Relaxed surfaces of Co2PO5 (I41/amd)

Miller indices refer to the conventional cell with roughly a = 5.4 Å, c = 12.5 Å. A slab's termination, or an adsorbate's site, needn't be the most stable one. Unless it was free, the lattice is the bulk crystal's, which may come from another functional.

A (001) slab (8 Co, 20 O and 4 P atoms, net moment 1.1 μB), relaxed in RPBE:
32
Lattice="5.4069 0 0 0 5.4069 0 0 0 26.4202" pbc="T T F"
O 2.813 0.117 7.405
O 2.813 2.587 7.405
Co 3.886 4.055 7.628
P 2.701 1.352 8.356
O 5.259 4.055 8.713
O 1.298 1.352 9.036
O 3.863 1.352 9.391
Co 0.021 0.05 10.102
Co 0.021 2.653 10.102
O 1.534 4.055 10.699
O 4.147 4.055 10.997
O 0.069 1.352 11.575
P 2.746 4.055 11.672
O 2.679 2.743 12.52
O 2.679 5.367 12.52
Co 1.316 1.352 13.154
Co 4.02 1.352 13.266
O 5.382 2.743 13.9
O 5.382 5.367 13.9
P 0.043 4.055 14.748
O 2.772 1.352 14.845
O 1.444 4.055 15.424
O 4.237 4.055 15.721
Co 2.724 0.05 16.318
Co 2.724 2.653 16.318
O 1.16 1.352 17.029
O 4.001 1.352 17.384
O 2.555 4.055 17.707
P 5.405 1.352 18.064
Co 1.183 4.055 18.792
O 0.109 0.117 19.015
O 0.109 2.587 19.015

A (001) slab with H added as an adsorbate (16 Co, 1 H, 40 O and 8 P atoms, net moment 1.4 μB), relaxed in RPBE with the first 34 atoms held:
65
Lattice="5.4069 5.4069 0 -5.4069 5.4069 0 0 0 26.4202" pbc="T T F"
O -2.594 5.524 6.155
O 2.813 5.524 6.155
O -2.594 7.994 6.155
O 2.813 7.994 6.155
Co -1.521 4.055 6.378
Co 3.886 4.055 6.378
P -2.705 6.759 7.106
P 2.701 6.759 7.106
O -0.148 4.055 7.463
O -0.148 9.462 7.463
O 1.298 1.352 7.786
O 1.298 6.759 7.786
O -1.544 6.759 8.141
O 3.863 6.759 8.141
Co 0.021 0.05 8.852
Co 0.021 2.653 8.852
Co 0.021 5.457 8.852
Co 0.021 8.06 8.852
O -3.873 4.055 9.449
O 1.534 4.055 9.449
O -1.26 4.055 9.747
O -1.26 9.462 9.747
O 0.069 1.352 10.325
O 0.069 6.759 10.325
P -2.661 4.055 10.422
P 2.746 4.055 10.422
O -2.728 2.743 11.27
O 2.679 2.743 11.27
O -2.728 5.367 11.27
O 2.679 5.367 11.27
Co 1.316 1.352 11.904
Co 1.316 6.759 11.904
Co -1.387 6.759 12.016
Co 4.02 6.759 12.016
O -0.035 2.748 12.68
O -0.035 5.362 12.68
O 5.306 5.363 12.654
O -0.101 8.154 12.654
P -0.049 4.055 13.527
O -2.814 6.708 13.541
O 2.593 6.809 13.541
P -0.096 9.462 13.499
O 1.244 9.462 14.275
O -1.341 4.055 14.384
O 1.267 4.055 14.384
O 4.036 4.055 14.404
Co -2.805 5.443 15.026
Co 2.602 8.074 15.026
Co 2.616 2.631 15.053
Co 2.616 5.479 15.053
O 1.108 1.377 15.87
O 1.108 6.733 15.87
O -1.472 6.761 16.003
O 3.935 6.756 16.003
O -2.895 4.055 16.46
O 2.557 4.055 16.711
P -0.134 1.338 16.811
P -0.134 6.773 16.811
H 3.38 4.055 17.238
Co 1.104 9.462 17.489
Co 0.866 4.055 17.574
O 5.309 5.452 17.689
O -0.098 8.065 17.689
O -0.119 2.518 17.822
O -0.119 5.592 17.822

A (001) slab (16 Co, 40 O and 8 P atoms, net moment 2.3 μB), relaxed in RPBE with the first 34 atoms held:
64
Lattice="5.4069 5.4069 0 -5.4069 5.4069 0 0 0 26.4202" pbc="T T F"
O -2.594 5.524 6.155
O 2.813 5.524 6.155
O -2.594 7.994 6.155
O 2.813 7.994 6.155
Co -1.521 4.055 6.378
Co 3.886 4.055 6.378
P -2.705 6.759 7.106
P 2.701 6.759 7.106
O -0.148 4.055 7.463
O -0.148 9.462 7.463
O 1.298 1.352 7.786
O 1.298 6.759 7.786
O -1.544 6.759 8.141
O 3.863 6.759 8.141
Co 0.021 0.05 8.852
Co 0.021 2.653 8.852
Co 0.021 5.457 8.852
Co 0.021 8.06 8.852
O -3.873 4.055 9.449
O 1.534 4.055 9.449
O -1.26 4.055 9.747
O -1.26 9.462 9.747
O 0.069 1.352 10.325
O 0.069 6.759 10.325
P -2.661 4.055 10.422
P 2.746 4.055 10.422
O -2.728 2.743 11.27
O 2.679 2.743 11.27
O -2.728 5.367 11.27
O 2.679 5.367 11.27
Co 1.316 1.352 11.904
Co 1.316 6.759 11.904
Co -1.387 6.759 12.016
Co 4.02 6.759 12.016
O -0.069 2.746 12.641
O -0.069 5.365 12.641
O 5.338 5.365 12.642
O -0.068 8.152 12.642
P -0.035 4.055 13.492
P -0.035 9.462 13.493
O -2.759 6.759 13.57
O 2.648 6.758 13.57
O 1.348 4.055 14.201
O 1.348 9.462 14.202
O -1.272 4.055 14.432
O -1.271 9.462 14.432
Co 2.632 2.651 15.058
Co -2.774 5.459 15.059
Co 2.632 5.46 15.058
Co 2.633 8.058 15.059
O 1.085 1.352 15.78
O 1.085 6.758 15.78
O -1.483 6.759 16.105
O 3.924 6.758 16.105
O -2.924 4.055 16.46
O 2.482 4.055 16.46
P -0.087 1.353 16.803
P -0.087 6.758 16.803
Co 1.102 4.055 17.533
Co 1.098 9.462 17.528
O 0.016 2.591 17.75
O 0.016 5.519 17.75
O 0.019 0.117 17.753
O 0.019 7.994 17.753

A (001) slab with O added as an adsorbate (16 Co, 41 O and 8 P atoms, net moment 3 μB), relaxed in RPBE with the first 34 atoms held:
65
Lattice="5.4069 5.4069 0 -5.4069 5.4069 0 0 0 26.4202" pbc="T T F"
O -2.594 5.524 6.155
O 2.813 5.524 6.155
O -2.594 7.994 6.155
O 2.813 7.994 6.155
Co -1.521 4.055 6.378
Co 3.886 4.055 6.378
P -2.705 6.759 7.106
P 2.701 6.759 7.106
O -0.148 4.055 7.463
O -0.148 9.462 7.463
O 1.298 1.352 7.786
O 1.298 6.759 7.786
O -1.544 6.759 8.141
O 3.863 6.759 8.141
Co 0.021 0.05 8.852
Co 0.021 2.653 8.852
Co 0.021 5.457 8.852
Co 0.021 8.06 8.852
O -3.873 4.055 9.449
O 1.534 4.055 9.449
O -1.26 4.055 9.747
O -1.26 9.462 9.747
O 0.069 1.352 10.325
O 0.069 6.759 10.325
P -2.661 4.055 10.422
P 2.746 4.055 10.422
O -2.728 2.743 11.27
O 2.679 2.743 11.27
O -2.728 5.367 11.27
O 2.679 5.367 11.27
Co 1.316 1.352 11.904
Co 1.316 6.759 11.904
Co -1.387 6.759 12.016
Co 4.02 6.759 12.016
O 0.011 2.745 12.627
O 0.015 8.155 12.635
O 0.01 5.363 12.658
O 0.011 10.771 12.668
P 0.093 4.045 13.49
P 0.092 9.452 13.5
O -2.529 6.779 13.575
O 2.866 6.765 13.574
O -3.915 4.028 14.182
O 1.49 4.029 14.168
O -1.127 4.018 14.46
O -1.118 9.43 14.48
Co -2.601 5.354 15.065
Co 2.788 5.35 15.084
Co -2.621 7.997 15.111
Co 2.806 7.979 15.06
O -4.133 6.637 15.717
O 1.272 6.619 15.722
O -1.298 6.618 16.061
O 4.111 6.627 16.051
O -2.8 3.851 16.483
O 2.597 3.851 16.462
P 0.104 1.245 16.761
P 0.103 6.543 16.766
O 0.189 5.259 17.601
Co 1.218 9.278 17.552
O 0.197 2.477 17.672
O -5.197 5.38 17.669
O 0.224 7.765 17.741
Co 1.477 3.877 17.879
O 2.339 3.888 19.307

A (001) slab (16 Co, 40 O and 8 P atoms, net moment 1.9 μB), relaxed in RPBE with the first 34 atoms held:
64
Lattice="5.4069 5.4069 0 -5.4069 5.4069 0 0 0 26.4202" pbc="T T F"
O -2.594 5.524 6.155
O 2.813 5.524 6.155
O -2.594 7.994 6.155
O 2.813 7.994 6.155
Co -1.521 4.055 6.378
Co 3.886 4.055 6.378
P -2.705 6.759 7.106
P 2.701 6.759 7.106
O -0.148 4.055 7.463
O -0.148 9.462 7.463
O 1.298 1.352 7.786
O 1.298 6.759 7.786
O -1.544 6.759 8.141
O 3.863 6.759 8.141
Co 0.021 0.05 8.852
Co 0.021 2.653 8.852
Co 0.021 5.457 8.852
Co 0.021 8.06 8.852
O -3.873 4.055 9.449
O 1.534 4.055 9.449
O -1.26 4.055 9.747
O -1.26 9.462 9.747
O 0.069 1.352 10.325
O 0.069 6.759 10.325
P -2.661 4.055 10.422
P 2.746 4.055 10.422
O -2.728 2.743 11.27
O 2.679 2.743 11.27
O -2.728 5.367 11.27
O 2.679 5.367 11.27
Co 1.316 1.352 11.904
Co 1.316 6.759 11.904
Co -1.387 6.759 12.016
Co 4.02 6.759 12.016
O 0.011 2.747 12.643
O 0.01 8.155 12.642
O 0.008 5.366 12.673
O 0.007 10.773 12.671
P 0.089 4.047 13.501
P 0.089 9.454 13.499
O -2.559 6.77 13.586
O 2.848 6.769 13.586
O -3.918 4.035 14.185
O 1.488 4.034 14.189
O -1.12 4.024 14.484
O -1.119 9.432 14.484
Co -2.623 5.362 15.083
Co 2.784 5.361 15.084
Co -2.615 8.001 15.056
Co 2.792 8.001 15.056
O 1.226 1.23 15.779
O 1.227 6.636 15.779
O -1.342 6.633 16.096
O 4.064 6.634 16.098
O -2.788 3.871 16.493
O 2.622 3.871 16.494
P 0.053 1.204 16.803
P 0.053 6.609 16.803
Co 1.221 3.884 17.539
Co 1.218 9.29 17.538
O -5.266 5.355 17.724
O 0.139 5.353 17.723
O 0.148 2.416 17.782
O 0.148 7.821 17.783

A (001) slab with H added as an adsorbate (16 Co, 1 H, 40 O and 8 P atoms, net moment 1.2 μB), relaxed in RPBE with the first 34 atoms held:
65
Lattice="5.4069 5.4069 0 -5.4069 5.4069 0 0 0 26.4202" pbc="T T F"
O -2.594 5.524 6.155
O 2.813 5.524 6.155
O -2.594 7.994 6.155
O 2.813 7.994 6.155
Co -1.521 4.055 6.378
Co 3.886 4.055 6.378
P -2.705 6.759 7.106
P 2.701 6.759 7.106
O -0.148 4.055 7.463
O -0.148 9.462 7.463
O 1.298 1.352 7.786
O 1.298 6.759 7.786
O -1.544 6.759 8.141
O 3.863 6.759 8.141
Co 0.021 0.05 8.852
Co 0.021 2.653 8.852
Co 0.021 5.457 8.852
Co 0.021 8.06 8.852
O -3.873 4.055 9.449
O 1.534 4.055 9.449
O -1.26 4.055 9.747
O -1.26 9.462 9.747
O 0.069 1.352 10.325
O 0.069 6.759 10.325
P -2.661 4.055 10.422
P 2.746 4.055 10.422
O -2.728 2.743 11.27
O 2.679 2.743 11.27
O -2.728 5.367 11.27
O 2.679 5.367 11.27
Co 1.316 1.352 11.904
Co 1.316 6.759 11.904
Co -1.387 6.759 12.016
Co 4.02 6.759 12.016
O -0.081 2.751 12.637
O -0.084 5.367 12.667
O 5.355 5.362 12.72
O -0.052 8.159 12.685
P -0.1 4.048 13.495
O -2.829 6.788 13.546
O 2.576 6.755 13.527
P -0.093 9.453 13.549
O -1.405 4.027 14.35
O 1.21 4.035 14.328
O 3.993 4.027 14.371
O 1.179 9.428 14.471
Co 2.577 2.596 15.05
Co -2.79 5.411 15.047
Co 2.601 7.953 14.987
Co 2.582 5.364 15.093
O 1.109 1.238 15.879
O 1.124 6.663 15.898
O 3.935 6.649 15.972
O -1.458 6.662 15.971
O 2.499 3.87 16.525
O -2.807 3.911 16.651
P -0.146 1.238 16.805
P -0.142 6.619 16.816
H -1.99 3.892 17.185
Co 0.872 9.316 17.449
Co 1.071 3.907 17.521
O -0.139 2.514 17.713
O -0.14 5.307 17.665
O 5.282 5.442 17.781
O -0.112 7.785 17.839

A (001) slab with O added as an adsorbate (16 Co, 41 O and 8 P atoms, net moment 2.9 μB), relaxed in RPBE with the first 34 atoms held:
65
Lattice="5.4069 5.4069 0 -5.4069 5.4069 0 0 0 26.4202" pbc="T T F"
O -2.594 5.524 6.155
O 2.813 5.524 6.155
O -2.594 7.994 6.155
O 2.813 7.994 6.155
Co -1.521 4.055 6.378
Co 3.886 4.055 6.378
P -2.705 6.759 7.106
P 2.701 6.759 7.106
O -0.148 4.055 7.463
O -0.148 9.462 7.463
O 1.298 1.352 7.786
O 1.298 6.759 7.786
O -1.544 6.759 8.141
O 3.863 6.759 8.141
Co 0.021 0.05 8.852
Co 0.021 2.653 8.852
Co 0.021 5.457 8.852
Co 0.021 8.06 8.852
O -3.873 4.055 9.449
O 1.534 4.055 9.449
O -1.26 4.055 9.747
O -1.26 9.462 9.747
O 0.069 1.352 10.325
O 0.069 6.759 10.325
P -2.661 4.055 10.422
P 2.746 4.055 10.422
O -2.728 2.743 11.27
O 2.679 2.743 11.27
O -2.728 5.367 11.27
O 2.679 5.367 11.27
Co 1.316 1.352 11.904
Co 1.316 6.759 11.904
Co -1.387 6.759 12.016
Co 4.02 6.759 12.016
O -0.071 2.745 12.621
O -0.07 8.153 12.629
O -0.075 5.362 12.653
O 5.331 5.362 12.66
P -0.047 4.043 13.487
O 2.644 6.768 13.548
P -0.05 9.451 13.497
O -2.762 6.779 13.552
O 1.327 4.028 14.212
O 1.327 9.434 14.223
O -1.298 4.014 14.411
O -1.291 9.426 14.43
Co 2.626 7.971 15.045
Co -2.767 5.356 15.052
Co 2.623 5.352 15.076
Co -2.805 7.984 15.099
O 1.109 1.224 15.721
O 1.112 6.616 15.725
O -1.458 6.609 16.039
O 3.947 6.617 16.027
O -2.948 3.839 16.488
O 2.453 3.831 16.465
P -0.067 1.239 16.755
P -0.063 6.542 16.76
Co 1.061 9.275 17.542
O 0.028 5.259 17.597
O 0.014 2.478 17.657
O -5.367 5.374 17.662
O 0.049 7.769 17.728
Co 1.313 3.869 17.864
O 2.17 3.841 19.292

A (001) slab (16 Co, 40 O and 8 P atoms, net moment 1.9 μB), relaxed in RPBE with the first 34 atoms held:
64
Lattice="5.4069 5.4069 0 -5.4069 5.4069 0 0 0 26.4202" pbc="T T F"
O -2.594 5.524 6.155
O 2.813 5.524 6.155
O -2.594 7.994 6.155
O 2.813 7.994 6.155
Co -1.521 4.055 6.378
Co 3.886 4.055 6.378
P -2.705 6.759 7.106
P 2.701 6.759 7.106
O -0.148 4.055 7.463
O -0.148 9.462 7.463
O 1.298 1.352 7.786
O 1.298 6.759 7.786
O -1.544 6.759 8.141
O 3.863 6.759 8.141
Co 0.021 0.05 8.852
Co 0.021 2.653 8.852
Co 0.021 5.457 8.852
Co 0.021 8.06 8.852
O -3.873 4.055 9.449
O 1.534 4.055 9.449
O -1.26 4.055 9.747
O -1.26 9.462 9.747
O 0.069 1.352 10.325
O 0.069 6.759 10.325
P -2.661 4.055 10.422
P 2.746 4.055 10.422
O -2.728 2.743 11.27
O 2.679 2.743 11.27
O -2.728 5.367 11.27
O 2.679 5.367 11.27
Co 1.316 1.352 11.904
Co 1.316 6.759 11.904
Co -1.387 6.759 12.016
Co 4.02 6.759 12.016
O -0.065 2.748 12.636
O -0.065 8.155 12.635
O -0.07 5.366 12.669
O 5.337 5.366 12.668
P -0.043 4.046 13.498
P -0.043 9.453 13.497
O -2.764 6.772 13.566
O 2.643 6.771 13.567
O 1.329 4.033 14.236
O 1.329 9.44 14.234
O -1.287 4.02 14.432
O -1.288 9.428 14.43
Co -2.78 7.989 15.045
Co 2.628 7.989 15.045
Co -2.773 5.361 15.075
Co 2.633 5.362 15.076
O 1.088 1.226 15.783
O 1.088 6.634 15.784
O -1.48 6.625 16.074
O 3.927 6.626 16.075
O -2.917 3.858 16.5
O 2.491 3.858 16.5
P -0.094 1.2 16.797
P -0.094 6.608 16.797
Co 1.082 3.882 17.531
Co 1.08 9.288 17.531
O -0.003 5.353 17.719
O -0.005 10.759 17.719
O -0.004 2.42 17.768
O -0.008 7.827 17.768

A (001) slab (8 Co, 20 O and 4 P atoms, net moment 2.1 μB), relaxed in r2SCAN:
32
Lattice="5.3342 0 0 0 5.3342 0 0 0 26.0802" pbc="T T F"
O 1.222 1.285 7.437
O 4.113 1.285 7.437
Co 2.667 0.232 7.651
P 0 1.36 8.376
O 2.667 4.117 8.553
O 0 2.739 9.062
O 0 0.202 9.372
Co 1.31 3.956 10.043
Co 4.025 3.956 10.043
O 2.667 2.448 10.535
O 2.667 5.222 10.832
P 2.667 1.271 11.519
O 0 3.934 11.53
O 1.376 1.329 12.341
O 3.958 1.329 12.341
Co 0 5.316 13.025
Co 0 2.648 13.055
O 1.376 3.996 13.739
O 3.958 3.996 13.739
O 0 1.267 14.551
P 2.667 3.938 14.561
O 2.667 2.555 15.248
O 2.667 5.115 15.545
Co 1.31 1.289 16.037
Co 4.025 1.289 16.037
O 0 2.869 16.708
O 0 0.072 17.018
O 2.667 1.45 17.527
P 0 4.027 17.704
Co 2.667 2.899 18.429
O 1.222 3.952 18.643
O 4.113 3.952 18.643

A (001) slab with H2O added as an adsorbate (16 Co, 2 H, 41 O and 8 P atoms, net moment 3.9 μB), relaxed in r2SCAN with the first 34 atoms held:
67
Lattice="5.3342 5.3342 0 -5.3342 5.3342 0 0 0 26.0802" pbc="T T F"
O -1.222 1.285 6.187
O 1.222 1.285 6.187
O -1.222 6.619 6.187
O 1.222 6.619 6.187
Co -2.667 5.566 6.401
Co 2.667 5.566 6.401
P 0 1.36 7.126
P 0 6.694 7.126
O -2.667 4.117 7.303
O 2.667 4.117 7.303
O 0 2.739 7.812
O 0 8.073 7.812
O 0 0.202 8.122
O 0 5.536 8.122
Co -1.31 3.956 8.793
Co 1.31 3.956 8.793
Co -1.31 9.291 8.793
Co 1.31 9.291 8.793
O -2.667 7.782 9.285
O 2.667 7.782 9.285
O -2.667 5.222 9.582
O 2.667 5.222 9.582
O 0 3.934 10.28
P -2.667 6.605 10.269
P 2.667 6.605 10.269
O 0 9.268 10.28
O -3.958 6.664 11.091
O -1.376 6.664 11.091
O 1.376 6.664 11.091
O 3.958 6.664 11.091
Co 0 2.648 11.805
Co 0 5.316 11.775
Co 0 7.983 11.805
Co 0 10.65 11.775
O -1.387 3.957 12.458
O 1.37 3.966 12.502
O 3.948 3.965 12.472
O 1.371 9.294 12.499
O -0.01 1.148 13.317
P -2.662 3.87 13.302
P 2.67 3.878 13.312
O -0.013 6.47 13.317
O -2.652 7.819 13.971
O 2.687 7.813 13.968
O -2.637 5.039 14.296
O 2.686 5.049 14.308
Co -3.962 6.542 14.793
Co -1.243 6.531 14.772
Co 4.082 6.521 14.783
Co 1.377 6.55 14.806
O 0.075 2.768 15.533
O 0.08 8.086 15.478
O -5.263 5.296 15.764
O 0.141 5.318 15.806
O -2.558 6.661 16.213
O 2.821 6.732 16.273
P 0.193 3.946 16.503
P 0.103 9.263 16.467
Co -2.449 2.883 17.106
Co -2.481 7.974 17.331
O 1.408 9.219 17.311
O 1.45 3.84 17.372
O -1.015 3.944 17.5
O -1.034 9.148 17.484
H -1.564 5.814 18.351
O -1.684 6.685 18.776
H -0.799 6.992 19.007

A (001) slab with NH3 added as an adsorbate (16 Co, 3 H, 1 N, 40 O and 8 P atoms, net moment 2.8 μB), relaxed in r2SCAN with the first 34 atoms held:
68
Lattice="5.3342 5.3342 0 -5.3342 5.3342 0 0 0 26.0802" pbc="T T F"
O -1.222 1.285 6.187
O 1.222 1.285 6.187
O -1.222 6.619 6.187
O 1.222 6.619 6.187
Co -2.667 5.566 6.401
Co 2.667 5.566 6.401
P 0 1.36 7.126
P 0 6.694 7.126
O -2.667 4.117 7.303
O 2.667 4.117 7.303
O 0 2.739 7.812
O 0 8.073 7.812
O 0 0.202 8.122
O 0 5.536 8.122
Co -1.31 3.956 8.793
Co 1.31 3.956 8.793
Co -1.31 9.291 8.793
Co 1.31 9.291 8.793
O -2.667 7.782 9.285
O 2.667 7.782 9.285
O -2.667 5.222 9.582
O 2.667 5.222 9.582
O 0 3.934 10.28
P -2.667 6.605 10.269
P 2.667 6.605 10.269
O 0 9.268 10.28
O -3.958 6.664 11.091
O -1.376 6.664 11.091
O 1.376 6.664 11.091
O 3.958 6.664 11.091
Co 0 2.648 11.805
Co 0 5.316 11.775
Co 0 7.983 11.805
Co 0 10.65 11.775
O -1.389 3.954 12.446
O 3.948 3.972 12.45
O 1.367 3.972 12.505
O 1.368 9.287 12.502
O -0.013 1.142 13.321
P -2.658 3.861 13.299
P 2.676 3.879 13.302
O -0.038 6.474 13.33
O -2.638 7.816 13.94
O 2.699 7.804 13.961
O -2.631 5.031 14.29
O 2.706 5.051 14.297
Co -3.939 6.539 14.807
Co -1.233 6.537 14.804
Co 1.382 6.533 14.806
Co 4.11 6.519 14.785
O 0.122 2.733 15.53
O 0.102 8.078 15.502
O -5.263 5.289 15.782
O 0.141 5.28 15.773
O -2.449 6.661 16.175
O 2.839 6.731 16.256
P 0.193 3.923 16.501
P 0.064 9.255 16.492
Co -2.513 2.886 17.086
O 1.405 3.847 17.417
O -1.056 3.892 17.445
Co -2.534 7.928 17.435
O 1.354 9.232 17.378
O -1.103 9.15 17.46
H -3.388 5.843 18.627
H -1.781 5.877 18.74
N -2.61 6.453 18.877
H -2.684 6.688 19.859

A (001) slab (16 Co, 40 O and 8 P atoms, net moment 4 μB), relaxed in r2SCAN with the first 34 atoms held:
64
Lattice="5.3342 5.3342 0 -5.3342 5.3342 0 0 0 26.0802" pbc="T T F"
O -1.222 1.285 6.187
O 1.222 1.285 6.187
O -1.222 6.619 6.187
O 1.222 6.619 6.187
Co -2.667 5.566 6.401
Co 2.667 5.566 6.401
P 0 1.36 7.126
P 0 6.694 7.126
O -2.667 4.117 7.303
O 2.667 4.117 7.303
O 0 2.739 7.812
O 0 8.073 7.812
O 0 0.202 8.122
O 0 5.536 8.122
Co -1.31 3.956 8.793
Co 1.31 3.956 8.793
Co -1.31 9.291 8.793
Co 1.31 9.291 8.793
O -2.667 7.782 9.285
O 2.667 7.782 9.285
O -2.667 5.222 9.582
O 2.667 5.222 9.582
O 0 3.934 10.28
P -2.667 6.605 10.269
P 2.667 6.605 10.269
O 0 9.268 10.28
O -3.958 6.664 11.091
O -1.376 6.664 11.091
O 1.376 6.664 11.091
O 3.958 6.664 11.091
Co 0 2.648 11.805
Co 0 5.316 11.775
Co 0 7.983 11.805
Co 0 10.65 11.775
O -3.962 3.962 12.505
O -1.386 3.964 12.469
O 1.372 3.961 12.505
O 3.948 3.963 12.468
O -0.014 1.138 13.312
P -2.661 3.874 13.311
P 2.673 3.873 13.311
O -0.014 6.473 13.311
O -2.644 7.814 13.973
O 2.69 7.814 13.972
O -2.643 5.039 14.314
O 2.691 5.039 14.313
Co -3.958 6.542 14.798
Co -1.248 6.531 14.778
Co 1.377 6.541 14.797
Co 4.086 6.531 14.778
O 0.097 2.765 15.466
O 0.096 8.099 15.466
O -5.249 5.307 15.767
O 0.087 5.307 15.766
O -2.519 6.706 16.269
O 2.815 6.706 16.269
P 0.123 3.935 16.454
P 0.123 9.269 16.454
Co -2.519 2.814 17.178
Co -2.519 8.147 17.18
O -1.064 3.843 17.436
O 1.375 3.875 17.352
O -1.063 9.175 17.438
O 1.376 9.21 17.351
